Relaxed structures from a DFT study of interstitial H near the interface of amorphous SiO2 on amorphous InGaZnO4

They can include metastable forms and reference structures, such as a clean host or a free molecule. Learned potentials proposed many of the starting structures, and made any amorphous part.

A periodic cell (Ga20HIn20O150Si35Zn20, charge -1), relaxed in r2SCAN:
246
Lattice="11 0 0 0 11 0 0 0 26.3236" pbc="T T T"
O 4.8 10.3 0.004
Si 9.331 10.059 0.104
O 7.64 9.956 0.17
O 9.782 0.537 0.402
O 6.752 1.88 0.403
O 1.556 7.474 0.513
Zn 8.865 2.133 0.622
O 4.666 3.731 0.564
Zn 0.46 5.772 0.614
Ga 6.303 0.147 0.74
O 2.186 2.516 0.73
O 2.161 10.462 0.801
In 5.416 5.779 0.933
O 9.553 6.016 0.988
O 6.672 7.44 1.135
O 10.009 9.022 1.177
In 8.652 7.554 1.925
Ga 0.924 8.681 1.94
Zn 2.982 3.883 2.014
In 1.912 0.999 2.206
O 9.033 3.216 2.194
O 1.049 4.718 2.215
O 6.066 10.759 2.491
O 4.301 5.382 2.668
Zn 4.63 9.362 2.744
O 2.703 8.439 2.839
Ga 10.679 3.59 2.884
O 10.938 7.442 3.087
O 0.751 10.236 3.116
O 5.998 2.819 3.156
O 0.43 1.982 3.312
O 3.52 10.914 3.327
O 3.128 2.523 3.458
Zn 7.858 2.461 3.501
O 8.168 8.54 3.683
Ga 5.551 4.485 3.788
Zn 3.662 6.974 3.753
O 7.015 5.6 3.902
Zn 7.399 10.272 3.905
In 5.035 1.19 4.022
Zn 0.767 5.882 3.975
O 8.569 0.801 4.244
O 5.148 8.179 4.245
Ga 2.243 9.844 4.173
O 10.341 4.486 4.518
In 10.653 0.582 4.678
In 9.953 8.16 4.808
O 2.433 6.097 4.926
Zn 6.83 7.377 4.885
Ga 2.572 2.202 5.205
O 6.128 10.855 5.276
O 1.78 0.54 5.396
O 4.768 4.562 5.447
In 8.375 4.908 5.398
O 7.286 3.103 5.566
O 2.727 8.975 5.687
O 10.749 9.774 5.733
O 8.592 6.927 5.835
O 4.283 1.895 5.929
Zn 5.008 9.284 5.994
O 0.212 6.925 6.052
O 10.127 1.82 6.335
O 1.855 3.556 6.271
Ga 3.166 4.962 6.311
In 7.942 1.222 6.393
Zn 10.869 3.62 6.364
Ga 1.914 7.5 6.487
Ga 5.622 3.47 6.738
O 6.228 7.916 6.92
O 8.305 10.368 7.205
O 9.438 4.73 7.284
In 2.033 10.446 7.268
O 3.065 6.396 7.434
Ga 10.05 6.559 7.496
O 6.147 1.791 7.634
O 6.595 4.883 7.628
Zn 10.143 9.718 7.607
O 4.246 10.141 7.597
Ga 4.5 0.954 7.701
Ga 7.577 8.795 7.823
O 3.993 3.874 7.893
O 1.509 8.569 8.081
O 2.725 1.264 8.172
O 9.255 8.053 8.249
Zn 5.6 6.616 8.336
Zn 10.36 1.608 8.377
O 8.488 2.195 8.478
Ga 2.385 3.023 8.493
O 0.333 10.95 8.481
Ga 7.957 4.022 8.608
O 0.41 6.053 8.717
O 0.536 3.207 8.78
In 2.257 7.008 9.404
O 4.327 7.7 9.431
Ga 6.778 1.5 9.464
O 6.93 9.24 9.489
O 4.994 0.744 9.712
Ga 10.763 4.652 9.69
Zn 4.835 4.169 9.84
In 4.842 9.635 9.847
O 6.612 3.333 9.928
O 8.92 4.943 9.924
Zn 0.838 9.702 10.037
O 3.116 3.014 10.266
O 6.197 6.136 10.393
O 3.489 5.537 10.468
O 2.803 10.101 10.775
O 7.61 0.754 10.92
O 10.227 10.438 10.868
In 3.11 1.111 11.006
O 1.119 8.004 10.958
In 8.296 9.676 10.974
Ga 7.844 5.902 11.188
O 0.519 4.987 11.343
Ga 4.698 6.894 11.28
O 9.741 2.585 11.464
Zn 2.385 4.326 11.506
O 8.863 7.36 11.671
H 3.249 7.545 11.741
O 5.266 8.738 11.839
Ga 10.542 0.959 11.861
In 7.709 2.726 11.853
O 1.251 1.623 11.997
O 5.675 2.578 12.361
In 0.066 6.928 12.354
O 7.525 4.718 12.573
Zn 10.585 3.876 12.656
In 2.669 8.91 12.728
O 7.722 9.614 12.974
O 3.602 1.129 13.079
O 4.446 5.797 13.095
O 2.413 4.167 13.444
O 10.001 0.156 13.487
O 1.964 6.831 13.547
Ga 5.856 9.315 13.482
Si 5.094 1.603 13.555
Zn 8.505 7.921 13.58
O 5.965 0.24 13.716
O 10.135 5.534 13.659
O 10.385 8.442 13.699
Zn 7.959 0.314 13.835
O 1.397 10.145 13.781
In 5.842 4.329 13.855
Si 3.002 5.644 13.922
In 1.901 2.073 13.997
O 8.235 2.194 14.053
O 10.873 2.776 14.214
Si 10.854 9.919 14.161
O 6.65 7.803 14.396
O 4.125 9.225 14.421
O 5.035 2.622 14.783
Si 9.478 2.612 15.03
Si 9.731 5.496 15.222
O 6.336 5.342 15.52
O 3.374 5.607 15.505
O 8.642 6.693 15.478
O 9.09 4.072 15.63
Si 6.982 6.773 15.617
O 10.405 10.049 15.738
O 2.093 2.035 15.986
Si 4.063 9.674 15.998
O 0.041 5.724 16.133
O 9.724 1.575 16.249
O 5.403 10.538 16.269
O 2.768 10.528 16.425
O 7.913 10.776 16.458
Si 9.519 0.026 16.662
Si 3.564 5.106 17.029
O 6.615 7.436 17.045
O 4.163 8.427 17.014
Si 2.479 0.986 17.111
O 4.383 3.74 17.109
Si 6.516 0.173 17.223
O 6.306 1.772 17.362
Si 0.569 5.529 17.632
O 2.07 4.934 17.663
Si 5.209 7.513 17.842
Si 4.963 2.506 17.933
O 3.796 1.386 17.994
O 4.418 6.119 17.975
O 1.288 0.863 18.204
O 9.909 10.769 18.203
O 0.576 7.016 18.286
O 10.568 4.581 18.497
O 6.472 10.547 18.721
Si 10.94 0.699 19.046
O 10.124 2.079 19.275
O 5.667 8.106 19.293
O 5.372 3.042 19.421
O 2.614 8.149 19.592
Si 1.181 7.4 19.716
Si 10.352 3.591 19.755
Si 5.861 9.617 19.885
O 3.139 3.98 20.427
O 4.35 10 20.357
O 0.291 0.036 20.471
O 0.183 8.399 20.508
O 1.407 6.05 20.564
O 0.665 3.55 20.684
Si 4.722 3.823 20.659
O 9.117 4.094 20.702
O 5.273 5.341 20.849
Si 3.349 8.842 20.868
Si 1.808 4.585 21.084
O 6.74 9.746 21.23
Si 0.623 9.726 21.34
O 4.072 7.657 21.727
O 2.194 9.579 21.727
O 4.982 2.996 22.024
Si 5.035 6.397 22.053
Si 8.838 3.94 22.289
O 6.508 6.94 22.388
O 7.56 2.998 22.542
O 1.955 4.719 22.681
O 10.838 9.812 22.728
O 6.082 0.799 22.849
O 8.923 8.012 22.837
Si 6.762 10.33 22.762
Si 6.121 2.397 22.995
O 10.177 3.405 23.015
O 8.549 5.385 23.028
O 8.341 10.577 23.086
Si 7.866 6.864 23.218
O 4.402 5.565 23.322
Si 9.444 9.451 23.412
O 6.106 9.321 23.816
Si 2.948 5.069 23.892
O 5.787 2.844 24.517
Si 10.595 3.428 24.589
O 2.385 6.361 24.705
O 0.774 2.35 24.82
O 2.995 3.711 24.789
O 7.582 6.91 24.822
O 9.702 9.388 24.995
O 3.033 0.938 25.111
O 2.854 9.087 25.076
O 10.928 4.923 25.174
O 9.166 3.153 25.344
Si 2.283 2.377 25.437
In 8.718 5.255 25.632
In 6.194 8.447 25.646
Si 2.764 7.578 25.713
Si 3.192 10.486 25.884
Si 5.967 3.191 26.089
O 4.315 7.272 26.198
O 6.89 4.537 26.289

A periodic cell (Ga20HIn20O150Si35Zn20, charge -1), relaxed in r2SCAN:
246
Lattice="11 0 0 0 11 0 0 0 26.3236" pbc="T T T"
Si 9.31 10.073 0.098
O 4.745 10.3 0.054
O 7.619 9.974 0.159
O 9.757 0.551 0.407
O 6.717 1.899 0.365
O 4.634 3.762 0.536
O 1.541 7.486 0.505
Zn 8.835 2.145 0.618
Zn 0.462 5.787 0.586
Ga 6.277 0.169 0.708
O 2.153 2.526 0.698
O 2.086 10.456 0.779
In 5.411 5.795 0.936
O 9.559 6.027 0.995
O 6.673 7.449 1.151
O 9.99 9.035 1.169
In 8.657 7.556 1.95
Ga 0.9 8.722 1.911
Zn 2.986 3.898 1.968
In 1.878 1.026 2.171
O 9.014 3.26 2.162
O 1.06 4.755 2.195
O 6.058 10.811 2.466
O 4.288 5.418 2.664
Zn 4.609 9.408 2.675
Ga 10.66 3.65 2.847
O 2.672 8.474 2.815
O 5.987 2.888 3.118
O 10.918 7.487 3.091
O 0.714 10.268 3.112
O 0.407 2.035 3.265
O 3.502 10.942 3.276
O 3.125 2.528 3.384
Zn 7.845 2.545 3.499
Zn 3.65 7.017 3.722
O 8.165 8.59 3.68
Ga 5.563 4.545 3.785
O 7.017 5.683 3.875
Zn 0.784 5.926 3.934
Zn 7.391 10.325 3.863
In 5.013 1.247 3.962
Ga 2.233 9.884 4.133
O 8.546 0.859 4.221
O 5.121 8.245 4.194
O 10.304 4.588 4.455
In 10.634 0.637 4.631
In 9.96 8.215 4.819
O 2.407 6.213 4.94
Zn 6.815 7.451 4.851
Ga 2.538 2.25 5.135
O 6.116 10.921 5.232
O 1.752 0.584 5.342
O 4.763 4.652 5.428
In 8.37 4.998 5.39
O 7.287 3.198 5.516
O 2.661 9.056 5.681
O 10.612 9.877 5.768
O 4.246 1.935 5.862
O 8.579 7.014 5.86
Zn 4.998 9.36 5.915
O 1.773 3.664 6.02
O 0.216 7.04 6.124
In 7.933 1.293 6.341
O 10.132 1.888 6.275
Zn 10.845 3.695 6.282
Ga 3.111 4.982 6.267
Ga 1.94 7.567 6.504
Ga 5.564 3.55 6.745
O 6.16 7.952 6.856
In 1.971 10.532 7.23
O 9.458 4.819 7.266
O 3.161 6.47 7.409
O 8.121 10.47 7.356
Ga 10.032 6.651 7.529
O 4.229 10.166 7.534
Ga 4.499 0.987 7.618
O 6.122 1.88 7.559
O 6.544 4.938 7.649
Zn 9.994 9.883 7.632
O 3.876 3.947 7.769
Ga 7.486 8.786 7.838
O 2.739 1.317 8.126
Zn 5.318 6.572 8.083
O 1.609 8.645 8.166
Zn 10.391 1.723 8.322
O 8.505 2.28 8.334
O 9.215 8.149 8.278
O 0.296 0.022 8.452
Ga 2.481 3.05 8.611
Ga 7.939 4.066 8.587
O 0.624 3.28 8.765
O 0.398 6.164 8.777
Ga 6.848 1.464 9.329
In 2.285 7.007 9.415
O 4.385 7.632 9.494
O 5.067 0.716 9.587
O 6.85 9.056 9.553
Ga 10.798 4.687 9.674
In 4.782 9.624 9.699
O 8.956 4.938 9.885
O 6.727 3.255 9.951
Zn 1.005 9.721 9.994
O 3.252 3.061 10.329
Zn 5.075 4.136 10.506
O 7.887 0.654 10.581
O 6.21 5.987 10.649
O 3.363 5.688 10.686
O 2.892 10.193 10.728
In 8.419 9.622 10.806
O 10.401 10.302 10.914
In 3.402 1.156 11.118
O 1.4 8.049 11.113
Ga 7.936 5.771 11.252
O 9.824 2.477 11.433
O 0.513 4.967 11.357
Ga 4.725 6.824 11.358
Zn 2.368 4.298 11.585
O 8.965 7.253 11.648
In 7.77 2.482 11.817
Ga 10.682 0.886 11.857
O 1.391 1.605 11.997
O 4.752 8.617 12.038
O 5.84 1.697 12.114
H 4.912 3.933 12.144
In 0.133 6.918 12.36
Zn 10.484 3.853 12.636
O 7.701 4.486 12.568
In 2.688 8.961 12.747
O 7.536 9.527 12.703
O 3.658 0.987 13.233
O 4.478 6.087 13.216
O 9.959 0.053 13.431
O 2.49 4.261 13.519
O 2.036 6.952 13.51
Zn 8.492 7.96 13.463
Si 5.232 1.358 13.572
Ga 5.749 9.177 13.571
In 5.857 4.379 13.702
O 10.188 5.512 13.665
O 10.361 8.392 13.7
Zn 7.945 0.131 13.762
O 1.368 10.135 13.815
O 8.264 2.024 13.993
In 1.953 2.092 14
Si 3.048 5.762 13.973
O 5.989 10.993 14.08
O 10.883 2.689 14.157
Si 10.83 9.869 14.168
O 6.755 7.8 14.402
O 5.31 2.592 14.571
O 4.064 9.14 14.574
Si 9.48 2.511 14.97
Si 9.742 5.422 15.216
O 6.32 5.323 15.418
O 9.086 3.981 15.543
O 8.661 6.6 15.542
O 3.346 5.712 15.569
Si 7.014 6.719 15.616
O 10.337 9.988 15.729
O 2.145 2.008 15.978
O 0.061 5.617 16.128
Si 3.996 9.599 16.141
O 9.72 1.512 16.223
O 5.326 10.432 16.504
O 2.709 10.481 16.549
O 7.879 10.725 16.53
Si 9.485 10.978 16.674
O 4.376 3.697 16.989
Si 3.574 5.085 17.04
O 6.575 7.385 17.021
Si 2.46 0.984 17.147
O 4.074 8.321 17.123
Si 6.5 0.135 17.31
O 6.273 1.739 17.367
Si 0.579 5.475 17.633
O 2.088 4.894 17.694
Si 4.942 2.51 17.906
Si 5.203 7.448 17.88
O 3.765 1.408 18.035
O 4.47 6.019 18.034
O 1.244 0.953 18.214
O 9.922 10.74 18.206
O 0.563 6.975 18.265
O 10.57 4.536 18.496
O 6.522 10.575 18.838
Si 10.909 0.707 19.053
O 10.053 2.058 19.308
O 5.707 8.081 19.301
O 5.343 3.118 19.366
O 2.588 8.09 19.605
Si 1.136 7.375 19.705
Si 10.335 3.57 19.766
Si 5.859 9.588 19.92
O 4.327 9.953 20.339
O 3.127 4.039 20.434
O 0.291 0.04 20.468
O 0.148 8.405 20.47
Si 4.71 3.854 20.637
O 1.306 6.031 20.576
O 0.659 3.507 20.682
O 9.111 4.116 20.702
O 5.297 5.352 20.866
Si 3.32 8.808 20.865
Si 1.768 4.581 21.087
Si 0.599 9.717 21.322
O 6.694 9.697 21.294
O 4.046 7.639 21.741
O 2.165 9.553 21.717
O 4.968 2.983 21.976
Si 5.021 6.392 22.071
Si 8.816 3.95 22.283
O 6.476 6.957 22.442
O 7.539 3.003 22.524
O 1.914 4.726 22.684
O 10.809 9.809 22.708
O 8.902 8.017 22.843
Si 6.729 10.334 22.797
O 6.059 0.808 22.857
Si 6.098 2.408 22.972
O 10.153 3.409 23.006
O 8.524 5.388 23.031
O 8.312 10.58 23.108
Si 7.853 6.867 23.236
O 4.377 5.543 23.321
Si 9.424 9.457 23.412
Si 2.922 5.056 23.887
O 6.06 9.356 23.872
O 5.754 2.881 24.486
Si 10.569 3.425 24.578
O 2.376 6.343 24.721
O 0.741 2.335 24.796
O 2.971 3.685 24.759
O 7.591 6.92 24.843
O 9.698 9.405 24.993
O 3.001 0.923 25.101
O 2.837 9.08 25.068
O 10.912 4.915 25.17
O 9.139 3.156 25.334
Si 2.249 2.364 25.41
In 8.711 5.254 25.651
Si 2.754 7.574 25.712
In 6.193 8.441 25.666
Si 3.149 10.477 25.883
Si 5.934 3.215 26.061
O 4.306 7.282 26.202
O 6.867 4.552 26.278

A periodic cell (Ga20HIn20O150Si35Zn20, net moment 1 μB), relaxed in r2SCAN:
246
Lattice="11 0 0 0 11 0 0 0 26.3236" pbc="T T T"
O 6.876 4.556 0.008
Si 9.328 10.084 0.123
O 4.751 10.301 0.098
O 7.634 9.98 0.178
O 6.724 1.897 0.404
O 9.777 0.555 0.462
O 1.558 7.479 0.533
Zn 8.838 2.145 0.619
O 4.645 3.754 0.599
Zn 0.467 5.787 0.594
Ga 6.291 0.163 0.75
O 2.167 2.497 0.754
O 2.099 10.425 0.831
In 5.417 5.81 0.968
O 9.566 6.021 1.025
O 6.659 7.483 1.18
O 10.008 9.038 1.192
In 8.652 7.567 1.941
Ga 0.934 8.73 1.915
Zn 3.021 3.875 1.994
In 1.915 1.002 2.228
O 9.059 3.23 2.193
O 1.086 4.727 2.194
O 6.083 10.789 2.515
O 4.311 5.405 2.709
Zn 4.639 9.376 2.701
O 2.722 8.454 2.849
Ga 10.708 3.606 2.86
O 10.981 7.482 3.107
O 6.029 2.845 3.184
O 0.758 10.254 3.16
O 3.532 10.928 3.346
O 0.475 2.023 3.365
O 3.169 2.547 3.48
Zn 7.885 2.466 3.487
O 8.185 8.531 3.728
Ga 5.573 4.51 3.804
Zn 3.685 6.997 3.768
O 7.031 5.64 3.924
Zn 0.845 5.907 3.873
Zn 7.424 10.275 3.885
In 5.057 1.208 4.027
O 8.584 0.809 4.244
Ga 2.272 9.83 4.173
O 5.152 8.23 4.265
O 10.383 4.546 4.489
In 10.666 0.578 4.667
In 9.987 8.147 4.832
Zn 6.841 7.402 4.894
O 2.433 6.131 4.958
Ga 2.584 2.212 5.204
O 6.191 10.897 5.312
O 1.787 0.562 5.427
In 8.415 4.935 5.371
O 4.802 4.586 5.48
O 7.311 3.139 5.606
O 2.694 8.992 5.73
O 10.672 9.801 5.784
O 8.612 6.947 5.926
O 4.29 1.894 5.958
Zn 5.051 9.315 5.977
Zn 10.881 3.648 6.245
O 0.2 6.958 6.169
O 10.126 1.863 6.297
Ga 3.187 4.971 6.299
In 7.924 1.206 6.363
O 1.884 3.544 6.35
Ga 1.905 7.512 6.519
Ga 5.683 3.501 6.756
O 6.239 7.934 6.932
O 9.466 4.729 7.285
In 2.066 10.482 7.264
O 8.267 10.458 7.429
O 3.006 6.361 7.471
Ga 9.966 6.575 7.537
O 4.288 10.156 7.598
Ga 4.569 0.975 7.687
O 6.195 1.828 7.673
O 6.638 4.9 7.695
Zn 10.122 9.776 7.653
Ga 7.57 8.811 7.847
O 4.049 3.9 7.928
O 1.594 8.6 8.196
O 2.818 1.254 8.307
Zn 10.421 1.644 8.261
O 0.385 0.001 8.447
Zn 5.72 6.605 8.359
O 9.254 8.087 8.365
O 8.552 2.187 8.513
Ga 2.438 3.036 8.488
H 0.62 5.166 8.477
Ga 8.048 4.019 8.583
O 0.398 6.046 8.825
O 0.594 3.259 8.857
In 2.354 6.966 9.416
Ga 6.912 1.461 9.504
O 4.404 7.64 9.48
O 6.882 9.122 9.549
In 4.815 9.612 9.745
O 5.133 0.701 9.755
Zn 4.918 4.119 9.813
Zn 0.992 9.652 9.945
O 6.699 3.309 9.956
O 8.993 4.868 9.983
O 3.196 3.063 10.284
Ga 10.617 3.978 10.29
O 6.331 6.143 10.409
O 3.572 5.585 10.585
O 2.881 10.103 10.75
In 8.436 9.486 10.833
O 10.335 10.276 10.77
In 3.211 1.124 10.912
O 7.792 0.735 11.018
O 1.41 8.001 11.066
O 9.856 2.57 11.249
Ga 7.955 5.867 11.204
Ga 4.841 6.775 11.315
O 0.633 4.934 11.477
Ga 10.557 0.894 11.648
Zn 2.542 4.312 11.575
O 8.996 7.323 11.635
In 7.813 2.833 11.821
O 1.289 1.458 11.889
O 4.793 8.528 12.044
In 0.104 6.947 12.26
O 5.745 2.559 12.358
O 7.591 4.764 12.635
In 2.723 8.971 12.697
O 7.553 9.424 12.727
O 3.644 1.091 13.012
O 4.587 5.81 13.116
Zn 7.883 0.297 13.236
O 9.928 0.103 13.272
Zn 0.471 4.146 13.323
O 2.196 7.014 13.438
Si 5.131 1.565 13.524
O 2.432 4.361 13.515
Ga 5.767 9.245 13.533
O 5.96 0.157 13.63
Zn 8.491 7.919 13.564
O 10.392 8.439 13.62
O 10.307 5.633 13.724
O 1.331 10.225 13.813
O 8.243 2.134 13.871
In 5.935 4.253 13.92
Si 3.144 5.792 13.944
In 1.769 1.377 13.972
O 10.906 2.567 14.136
Si 10.744 9.933 14.085
O 6.649 7.84 14.465
O 4.062 9.278 14.506
O 5.126 2.539 14.788
Si 9.452 2.543 14.885
Si 9.735 5.505 15.228
O 9.102 4.037 15.431
O 8.637 6.691 15.446
O 6.346 5.348 15.55
O 3.429 5.787 15.537
O 10.243 10.069 15.623
Si 6.981 6.781 15.664
O 2.151 1.957 15.846
Si 4.041 9.712 16.09
O 9.604 1.564 16.159
O 0 5.672 16.198
O 5.337 10.646 16.295
O 2.712 10.51 16.539
Si 9.426 0.031 16.638
O 7.841 10.733 16.609
O 4.394 3.798 17.035
Si 3.587 5.176 17.038
Si 2.471 1.035 17.107
O 6.647 7.419 17.106
O 4.22 8.467 17.09
Si 6.454 0.224 17.292
O 6.303 1.833 17.396
O 2.089 4.96 17.641
Si 0.568 5.501 17.686
Si 4.953 2.585 17.918
Si 5.245 7.531 17.917
O 3.776 1.475 17.974
O 4.436 6.144 18.03
O 9.984 10.774 18.124
O 1.254 1.064 18.167
O 0.54 6.989 18.33
O 10.598 4.517 18.531
O 6.329 10.618 18.791
Si 10.942 0.728 19.016
O 10.053 2.047 19.323
O 5.331 3.142 19.4
O 5.693 8.128 19.361
O 2.562 8.087 19.671
Si 10.339 3.552 19.803
Si 1.109 7.372 19.779
Si 5.793 9.648 19.956
O 0.362 0.013 20.392
O 3.113 4.054 20.441
O 4.268 9.97 20.415
O 0.112 8.394 20.537
O 1.274 6.014 20.628
O 0.659 3.482 20.723
Si 4.694 3.877 20.671
O 9.11 4.105 20.724
O 5.273 5.378 20.892
Si 3.286 8.805 20.941
Si 1.76 4.566 21.13
Si 0.576 9.734 21.338
O 6.678 9.799 21.292
O 4.03 7.645 21.806
O 2.122 9.533 21.794
O 4.951 3.015 22.015
Si 5.017 6.403 22.117
Si 8.813 3.963 22.309
O 6.476 6.971 22.467
O 7.523 3.034 22.558
O 1.932 4.693 22.723
O 10.741 9.92 22.683
Si 6.69 10.372 22.828
O 6.02 0.843 22.908
O 8.892 8.058 22.869
Si 6.081 2.442 23.014
O 10.149 3.413 23.031
O 8.54 5.415 23.038
O 8.263 10.611 23.174
Si 7.859 6.888 23.255
O 4.387 5.539 23.365
Si 9.4 9.505 23.435
Si 2.932 5.045 23.928
O 6.014 9.365 23.872
O 5.751 2.912 24.532
Si 10.569 3.432 24.602
O 2.371 6.34 24.741
O 0.739 2.345 24.845
O 2.973 3.685 24.822
O 7.596 6.932 24.865
O 9.723 9.44 25.008
O 2.991 0.912 25.146
O 2.843 9.078 25.096
O 10.909 4.925 25.186
O 9.135 3.167 25.352
Si 2.247 2.357 25.459
In 8.711 5.264 25.671
Si 2.762 7.568 25.729
In 6.186 8.454 25.671
Si 3.155 10.467 25.921
Si 5.942 3.22 26.108
O 4.314 7.273 26.211

A periodic cell (Ga20HIn20O150Si35Zn20, charge +1), relaxed in r2SCAN:
246
Lattice="11 0 0 0 11 0 0 0 26.3236" pbc="T T T"
O 6.883 4.551 0.016
Si 9.333 10.093 0.129
O 4.743 10.285 0.127
O 7.638 9.971 0.194
O 6.72 1.894 0.415
O 9.77 0.558 0.506
O 1.563 7.473 0.539
Zn 8.833 2.152 0.618
O 4.651 3.756 0.605
Zn 0.46 5.79 0.591
Ga 6.292 0.157 0.75
O 2.174 2.491 0.76
O 2.087 10.409 0.838
In 5.418 5.805 0.954
O 9.554 6.024 1.019
O 6.639 7.49 1.188
O 10.018 9.038 1.189
In 8.638 7.583 1.904
Ga 0.945 8.739 1.897
Zn 3.026 3.871 1.988
In 1.912 1 2.224
O 9.062 3.23 2.202
O 1.086 4.726 2.195
O 6.082 10.79 2.52
O 4.322 5.408 2.709
Zn 4.64 9.378 2.689
O 2.747 8.456 2.845
Ga 10.712 3.607 2.86
O 0.007 7.487 3.102
O 6.029 2.836 3.193
O 0.763 10.25 3.165
O 3.53 10.933 3.348
O 0.482 2.026 3.371
Zn 7.885 2.463 3.48
O 3.17 2.552 3.486
O 8.19 8.533 3.702
Ga 5.57 4.503 3.803
Zn 3.696 6.997 3.77
O 7.028 5.63 3.926
Zn 0.857 5.909 3.864
Zn 7.43 10.276 3.877
In 5.056 1.202 4.032
O 8.584 0.812 4.249
Ga 2.279 9.823 4.166
O 5.162 8.235 4.275
O 10.384 4.547 4.489
In 10.669 0.58 4.661
In 9.992 8.146 4.805
Zn 6.852 7.405 4.88
O 2.442 6.125 4.956
Ga 2.581 2.206 5.204
O 6.203 10.897 5.312
O 1.78 0.558 5.432
In 8.417 4.934 5.364
O 4.802 4.578 5.48
O 7.317 3.143 5.607
O 2.678 8.991 5.726
O 10.615 9.811 5.775
O 8.613 6.947 5.89
O 4.284 1.884 5.957
Zn 5.068 9.316 5.982
O 0.203 6.967 6.149
Zn 10.883 3.652 6.242
O 10.135 1.866 6.292
Ga 3.19 4.966 6.3
In 7.932 1.211 6.361
O 1.884 3.543 6.351
Ga 1.906 7.507 6.516
Ga 5.687 3.505 6.759
O 6.253 7.941 6.947
O 9.469 4.742 7.273
In 2.064 10.478 7.264
O 3.008 6.36 7.467
Ga 9.979 6.58 7.52
O 8.244 10.487 7.482
O 4.284 10.152 7.589
Ga 4.561 0.973 7.688
O 6.19 1.829 7.657
O 6.641 4.906 7.691
Zn 10.106 9.787 7.651
O 4.047 3.897 7.927
Ga 7.571 8.821 7.873
O 1.592 8.601 8.191
O 2.807 1.254 8.297
Zn 10.421 1.648 8.259
O 9.258 8.088 8.331
Zn 5.733 6.611 8.372
O 0.378 10.999 8.444
O 8.555 2.205 8.482
Ga 2.436 3.034 8.488
H 0.594 5.157 8.512
Ga 8.051 4.028 8.582
O 0.406 6.065 8.803
O 0.593 3.269 8.863
In 2.354 6.969 9.412
Ga 6.908 1.465 9.467
O 4.405 7.64 9.477
O 6.881 9.094 9.578
O 5.119 0.698 9.727
Zn 4.92 4.114 9.822
In 4.813 9.61 9.751
O 6.699 3.304 9.942
Zn 0.976 9.646 9.945
O 9.002 4.869 9.975
O 3.194 3.06 10.281
Ga 10.605 3.953 10.314
O 6.324 6.123 10.407
O 3.566 5.585 10.575
O 2.875 10.101 10.743
O 10.324 10.277 10.775
In 3.205 1.121 10.912
In 8.396 9.561 10.879
O 7.762 0.721 10.96
O 1.403 7.998 11.057
O 9.832 2.538 11.233
Ga 7.952 5.847 11.208
Ga 4.84 6.769 11.318
O 0.626 4.927 11.476
Zn 2.536 4.314 11.569
O 8.972 7.315 11.645
Ga 10.56 0.885 11.667
In 7.791 2.773 11.825
O 1.288 1.459 11.884
O 4.798 8.533 12.033
In 0.087 6.948 12.245
O 5.726 2.538 12.339
O 7.592 4.72 12.617
In 2.725 8.97 12.7
O 7.571 9.448 12.786
O 3.636 1.07 13.005
O 4.597 5.808 13.1
O 9.929 0.098 13.287
Zn 7.896 0.266 13.446
Zn 0.493 4.171 13.355
O 2.208 7.011 13.418
Si 5.119 1.557 13.516
O 2.446 4.362 13.507
Ga 5.759 9.235 13.543
O 5.95 0.153 13.64
Zn 8.492 7.899 13.57
O 10.397 8.435 13.615
O 10.31 5.643 13.725
O 1.333 10.223 13.802
O 8.242 2.131 13.893
In 5.94 4.245 13.918
Si 3.157 5.795 13.937
In 1.768 1.376 13.975
O 10.904 2.572 14.111
Si 10.752 9.922 14.094
O 6.626 7.807 14.438
O 4.056 9.271 14.503
O 5.116 2.538 14.772
Si 9.466 2.554 14.892
Si 9.737 5.519 15.232
O 9.113 4.045 15.431
O 8.629 6.7 15.431
O 6.357 5.33 15.549
O 3.442 5.788 15.527
O 10.251 10.064 15.629
Si 6.97 6.773 15.656
O 2.142 1.968 15.842
Si 4.034 9.71 16.091
O 9.634 1.566 16.155
O 10.998 5.694 16.201
O 5.34 10.633 16.291
O 2.708 10.521 16.52
Si 9.434 0.036 16.64
O 7.843 10.758 16.564
O 4.391 3.795 17.027
Si 3.588 5.175 17.032
Si 2.462 1.04 17.105
O 6.632 7.427 17.087
O 4.202 8.467 17.092
Si 6.457 0.222 17.283
O 6.293 1.829 17.39
O 2.087 4.962 17.626
Si 0.569 5.511 17.69
Si 4.947 2.585 17.918
Si 5.237 7.533 17.914
O 3.766 1.476 17.971
O 4.438 6.14 18.023
O 9.963 10.781 18.133
O 1.238 1.059 18.154
O 0.549 6.995 18.337
O 10.597 4.526 18.531
O 6.356 10.606 18.779
Si 10.932 0.735 19.02
O 10.048 2.058 19.323
O 5.327 3.145 19.397
O 5.697 8.126 19.354
O 2.572 8.088 19.677
Si 10.337 3.563 19.805
Si 1.117 7.377 19.787
Si 5.805 9.647 19.949
O 0.358 0.023 20.394
O 3.113 4.059 20.44
O 4.279 9.976 20.402
O 0.122 8.401 20.543
O 1.276 6.019 20.638
O 0.659 3.486 20.722
Si 4.695 3.884 20.669
O 9.115 4.121 20.734
O 5.272 5.386 20.892
Si 3.295 8.816 20.941
Si 1.761 4.567 21.131
Si 0.584 9.744 21.339
O 6.682 9.796 21.291
O 4.041 7.66 21.813
O 2.132 9.551 21.79
O 4.955 3.026 22.016
Si 5.019 6.409 22.117
Si 8.818 3.969 22.317
O 6.482 6.97 22.476
O 7.528 3.043 22.567
O 1.933 4.682 22.727
O 10.75 9.926 22.686
Si 6.693 10.377 22.823
O 6.024 0.849 22.901
O 8.899 8.061 22.887
Si 6.084 2.447 23.01
O 10.155 3.414 23.036
O 8.547 5.415 23.07
O 8.264 10.615 23.174
Si 7.863 6.894 23.264
O 4.387 5.545 23.367
Si 9.407 9.515 23.436
Si 2.936 5.037 23.926
O 6.011 9.381 23.878
O 5.753 2.907 24.535
Si 10.574 3.425 24.605
O 2.979 3.677 24.827
O 2.369 6.324 24.751
O 0.741 2.337 24.858
O 7.592 6.94 24.877
O 9.731 9.467 25.012
O 2.843 9.069 25.102
O 2.994 0.902 25.164
O 10.909 4.918 25.197
O 9.136 3.161 25.354
Si 2.252 2.352 25.461
In 8.713 5.261 25.652
Si 2.763 7.557 25.727
In 6.18 8.453 25.662
Si 3.151 10.454 25.929
Si 5.944 3.216 26.108
O 4.316 7.268 26.21
